Relaxed structures: P-3m1 BaMg2As2(0001) on I4/mmm Pr2O2Te(103)

6 cells of BaMg2As2(0001) on 3 of Pr2O2Te(103), with [1-210] along [3-1-1]; the film is strained by +4.5% and +0.7% in the plane and −1.3% along its normal. The learned potential PET-MAD placed the film on the substrate, for up to three pairs of terminations. DFT then relaxed up to 6 Å on each side of the interface, with the rest of the substrate held and the rest of the film rigid, and the same atoms of each slab alone.

The interface (36 As, 18 Ba, 36 Mg, 42 O, 42 Pr and 21 Te atoms), relaxed in r2SCAN+rVV10:
195
Lattice="2.0392 8.9149 0 -12.2352 0 0 0 0 56" pbc="T T F"
O -10.194 4.009 6.976
O -6.116 4.009 6.976
O -2.038 4.009 6.976
Pr -10.198 1.741 7.669
Pr -6.12 1.741 7.669
Pr -2.042 1.741 7.669
Pr -8.162 4.88 7.687
Pr -4.083 4.88 7.687
Pr -0.005 4.88 7.687
Te -10.202 7.85 7.658
Te -6.124 7.85 7.658
Te -2.046 7.85 7.658
O -8.157 2.65 8.422
O -4.079 2.65 8.422
O -0.001 2.65 8.422
O -10.195 1.31 9.936
O -6.117 1.31 9.936
O -2.038 1.31 9.936
Te -10.196 5.051 10.624
Te -6.117 5.051 10.624
Te -2.039 5.051 10.624
Pr -8.159 7.916 10.553
Pr -4.081 7.916 10.553
Pr -0.002 7.916 10.553
Pr -8.158 2.165 10.778
Pr -4.079 2.165 10.778
Pr -0.001 2.165 10.778
O -10.196 8.82 11.409
O -6.118 8.82 11.409
O -2.039 8.82 11.409
O -8.157 7.437 12.909
O -4.078 7.437 12.909
O 0 7.437 12.909
Pr -8.157 5.178 13.582
Pr -4.078 5.178 13.582
Pr 0 5.178 13.582
Te -10.196 2.28 13.65
Te -6.118 2.28 13.65
Te -2.039 2.28 13.65
Pr -10.196 8.296 13.719
Pr -6.118 8.296 13.719
Pr -2.039 8.296 13.719
O -10.196 6.038 14.392
O -6.118 6.038 14.392
O -2.039 6.038 14.392
O -8.157 4.638 15.875
O -4.078 4.638 15.875
O 0 4.638 15.875
Pr -8.157 2.38 16.548
Pr -4.078 2.38 16.548
Pr 0 2.38 16.548
Te -8.157 8.396 16.617
Te -4.078 8.396 16.617
Te 0 8.396 16.617
Pr -10.196 5.498 16.686
Pr -6.118 5.498 16.686
Pr -2.039 5.498 16.686
O -10.196 3.239 17.359
O -6.118 3.239 17.359
O -2.039 3.239 17.359
O -8.157 1.84 18.842
O -4.078 1.84 18.842
O 0 1.84 18.842
Pr -10.196 8.496 19.515
Pr -6.118 8.496 19.515
Pr -2.039 8.496 19.515
Te -8.157 5.597 19.584
Te -4.078 5.597 19.584
Te 0 5.597 19.584
Pr -10.196 2.699 19.653
Pr -6.118 2.699 19.653
Pr -2.039 2.699 19.653
O -10.196 0.44 20.325
O -6.118 0.44 20.325
O -2.039 0.44 20.325
O -10.184 7.926 21.813
O -6.135 7.932 21.807
O -2.043 7.965 21.808
Te 0.022 2.847 22.533
Pr -6.138 5.697 22.535
Pr -2.035 5.712 22.457
Te -4.078 2.834 22.554
Pr -10.177 5.687 22.568
Pr -4.105 8.815 22.624
Pr 0.015 8.82 22.605
Te -8.143 2.78 22.668
Pr -8.158 8.804 22.656
O -4.087 6.551 23.302
O 0.016 6.57 23.314
O -8.166 6.53 23.396
O -2.034 5.21 24.746
O -6.086 5.15 24.857
O -10.187 5.182 24.959
Te -4.121 0.063 25.323
Pr -2.023 2.886 25.31
Te -0.036 0.096 25.385
Pr -5.994 2.947 25.51
Te -6.193 8.812 25.489
Pr -10.197 2.928 25.619
Pr -4.037 6.106 25.598
Pr -0.055 6.136 25.605
Pr -8.137 5.997 25.742
O -0.093 3.809 26.184
O -8.068 3.596 26.341
O -3.929 3.788 26.259
Mg -0.336 3.956 28.077
Mg -2.183 8.875 28.106
Mg -11.936 0.853 28.15
Mg -7.826 2.992 28.224
Mg -3.578 4.059 28.187
Mg -6.449 7.71 28.238
As -1.688 6.155 28.551
As -2.216 1.848 28.818
As -5.949 4.97 28.786
As -10.379 2.968 28.911
As -8.99 7.521 28.923
As -6.68 0.576 29.034
Ba 0.487 8.034 30.82
Ba -4 6.762 30.945
Ba -8.432 5.21 31.015
Ba -9.411 0.725 31.077
Ba -4.994 2.307 31.09
Ba -0.601 3.663 31.27
As 0.213 1.229 33.126
As -7.604 2.715 33.126
As -3.186 4.201 33.126
As 1.233 5.687 33.126
As -6.584 7.172 33.126
As -2.166 8.658 33.126
Mg -6.81 0.229 33.916
Mg -2.392 1.714 33.916
Mg -10.209 3.2 33.916
Mg -5.791 4.686 33.916
Mg -1.372 6.172 33.916
Mg -9.189 7.657 33.916
Mg 0.215 1.241 35.803
Mg -7.601 2.727 35.803
Mg -3.183 4.213 35.803
Mg 1.235 5.699 35.803
Mg -6.582 7.184 35.803
Mg -2.164 8.67 35.803
As -6.809 0.24 36.593
As -2.391 1.726 36.593
As -10.208 3.211 36.593
As -5.79 4.697 36.593
As -1.371 6.183 36.593
As -9.188 7.669 36.593
Ba -9.416 0.734 38.673
Ba -4.997 2.22 38.673
Ba -0.579 3.706 38.673
Ba -8.396 5.191 38.673
Ba -3.978 6.677 38.673
Ba 0.44 8.163 38.673
As 0.213 1.229 40.753
As -7.604 2.715 40.753
As -3.186 4.201 40.753
As 1.233 5.687 40.753
As -6.584 7.172 40.753
As -2.166 8.658 40.753
Mg -6.81 0.229 41.542
Mg -2.392 1.714 41.542
Mg -10.209 3.2 41.542
Mg -5.791 4.686 41.542
Mg -1.372 6.172 41.542
Mg -9.189 7.657 41.542
Mg 0.215 1.241 43.43
Mg -7.601 2.727 43.43
Mg -3.183 4.213 43.43
Mg 1.235 5.699 43.43
Mg -6.582 7.184 43.43
Mg -2.164 8.67 43.43
As -6.809 0.24 44.22
As -2.391 1.726 44.22
As -10.208 3.211 44.22
As -5.79 4.697 44.22
As -1.371 6.183 44.22
As -9.188 7.669 44.22
Ba -9.415 0.722 46.284
Ba -4.996 2.208 46.284
Ba -0.578 3.693 46.284
Ba -8.395 5.179 46.284
Ba -3.977 6.665 46.284
Ba 0.441 8.151 46.284
As 0.221 1.229 48.438
As -7.596 2.715 48.438
As -3.178 4.2 48.438
As 1.24 5.686 48.438
As -6.577 7.172 48.438
As -2.159 8.658 48.438
Mg -6.803 0.225 48.981
Mg -2.384 1.71 48.981
Mg -10.201 3.196 48.981
Mg -5.783 4.682 48.981
Mg -1.365 6.168 48.981
Mg -9.182 7.654 48.981

The strained slab of P-3m1 BaMg2As2(0001) alone (36 As, 18 Ba and 36 Mg atoms), relaxed in r2SCAN+rVV10:
90
Lattice="2.0392 8.9149 0 -12.2352 0 0 0 0 34.56" pbc="T T F"
Mg 0.191 1.263 6.972
Mg -7.626 2.749 6.972
Mg -3.208 4.234 6.972
Mg 1.211 5.72 6.972
Mg -6.606 7.206 6.972
Mg -2.188 8.692 6.972
As -6.832 0.259 7.515
As -2.414 1.744 7.515
As -10.231 3.23 7.515
As -5.812 4.716 7.515
As -1.394 6.202 7.515
As -9.211 7.688 7.515
Ba -9.435 0.764 9.668
Ba -5.016 2.249 9.668
Ba -0.598 3.735 9.668
Ba -8.415 5.221 9.668
Ba -3.997 6.707 9.668
Ba 0.421 8.193 9.668
As 0.197 1.247 11.733
As -7.62 2.733 11.733
As -3.202 4.219 11.733
As 1.217 5.705 11.733
As -6.6 7.191 11.733
As -2.182 8.676 11.733
Mg -6.826 0.247 12.523
Mg -2.408 1.732 12.523
Mg -10.225 3.218 12.523
Mg -5.807 4.704 12.523
Mg -1.389 6.19 12.523
Mg -9.206 7.676 12.523
Mg 0.199 1.259 14.41
Mg -7.618 2.745 14.41
Mg -3.2 4.231 14.41
Mg 1.219 5.717 14.41
Mg -6.598 7.202 14.41
Mg -2.18 8.688 14.41
As -6.825 0.258 15.2
As -2.407 1.744 15.2
As -10.224 3.23 15.2
As -5.806 4.715 15.2
As -1.388 6.201 15.2
As -9.204 7.687 15.2
Ba -9.432 0.752 17.281
Ba -5.014 2.238 17.281
Ba -0.595 3.724 17.281
Ba -8.412 5.21 17.281
Ba -3.994 6.695 17.281
Ba 0.424 8.181 17.281
As 0.197 1.247 19.36
As -7.62 2.733 19.36
As -3.202 4.219 19.36
As 1.217 5.705 19.36
As -6.6 7.191 19.36
As -2.182 8.676 19.36
Mg -6.826 0.247 20.149
Mg -2.408 1.732 20.149
Mg -10.225 3.218 20.149
Mg -5.807 4.704 20.149
Mg -1.389 6.19 20.149
Mg -9.206 7.676 20.149
Mg 0.199 1.259 22.037
Mg -7.618 2.745 22.037
Mg -3.2 4.231 22.037
Mg 1.219 5.717 22.037
Mg -6.598 7.202 22.037
Mg -2.18 8.688 22.037
As -6.825 0.258 22.827
As -2.407 1.744 22.827
As -10.224 3.23 22.827
As -5.806 4.715 22.827
As -1.388 6.201 22.827
As -9.204 7.687 22.827
Ba -9.431 0.74 24.891
Ba -5.013 2.226 24.891
Ba -0.594 3.712 24.891
Ba -8.411 5.197 24.891
Ba -3.993 6.683 24.891
Ba 0.425 8.169 24.891
As 0.204 1.247 27.045
As -7.613 2.733 27.045
As -3.194 4.218 27.045
As 1.224 5.704 27.045
As -6.593 7.19 27.045
As -2.175 8.676 27.045
Mg -6.819 0.243 27.588
Mg -2.401 1.729 27.588
Mg -10.217 3.214 27.588
Mg -5.799 4.7 27.588
Mg -1.381 6.186 27.588
Mg -9.198 7.672 27.588
